Relaxed structures from a DFT study of a free-standing 1.04 nm thick (100) film of RuAl (Pm-3m); 7 atomic layers, both faces Al-terminated, with 5.6 Cl atoms/nm² adsorbed in an ordered layer on the top face

They can include metastable forms, forms that only their symmetry keeps from distorting, and reference structures, such as a clean host or a free molecule. Many lattices were held, and may come from another functional.

A film (8 Al, 1 Cl and 6 Ru atoms), relaxed in PBEsol:
15
Lattice="2.983 2.983 0 -2.983 2.983 0 0 0 23.9" pbc="T T F"
Al -1.491 1.492 7.647
Al -1.491 4.474 7.648
Ru 0 0 8.894
Ru 0 2.983 8.893
Al 1.491 1.493 10.452
Al 1.491 4.474 10.451
Ru 0 0 11.908
Ru -0.002 2.984 11.908
Al 1.488 1.496 13.404
Al 1.491 4.473 13.378
Ru -2.982 2.984 14.919
Ru -0.006 2.988 14.918
Al 1.492 4.472 16.192
Al 1.486 1.499 16.381
Cl 1.462 1.556 18.532

A film (8 Al, 1 Cl and 6 Ru atoms), relaxed in PBEsol:
15
Lattice="2.983 2.983 0 -2.983 2.983 0 0 0 23.9" pbc="T T F"
Al -1.466 4.414 7.627
Al 1.516 4.414 7.627
Ru 0.025 2.926 8.871
Ru 0.025 5.903 8.871
Al -1.481 4.414 10.426
Al 1.531 4.414 10.426
Ru 0.025 2.941 11.883
Ru 0.025 5.888 11.883
Al -1.417 1.431 13.359
Al -1.515 4.414 13.359
Ru 0.025 2.992 14.888
Ru 0.025 5.836 14.888
Al -1.365 1.431 16.254
Al 1.416 1.431 16.254
Cl 0.025 1.431 18.246

A film (8 Al, 1 Cl and 6 Ru atoms), relaxed in r2SCAN:
15
Lattice="2.983 2.983 0 -2.983 2.983 0 0 0 23.9" pbc="T T F"
Al -1.466 4.414 7.622
Al 1.517 4.414 7.622
Ru 0.025 2.925 8.854
Ru 0.025 5.904 8.854
Al -1.477 4.414 10.414
Al 1.528 4.414 10.414
Ru 0.025 2.935 11.883
Ru 0.025 5.893 11.883
Al -1.418 1.431 13.369
Al -1.514 4.414 13.369
Ru 0.025 2.993 14.901
Ru 0.025 5.836 14.901
Al -1.356 1.431 16.257
Al 1.407 1.431 16.257
Cl 0.025 1.431 18.259
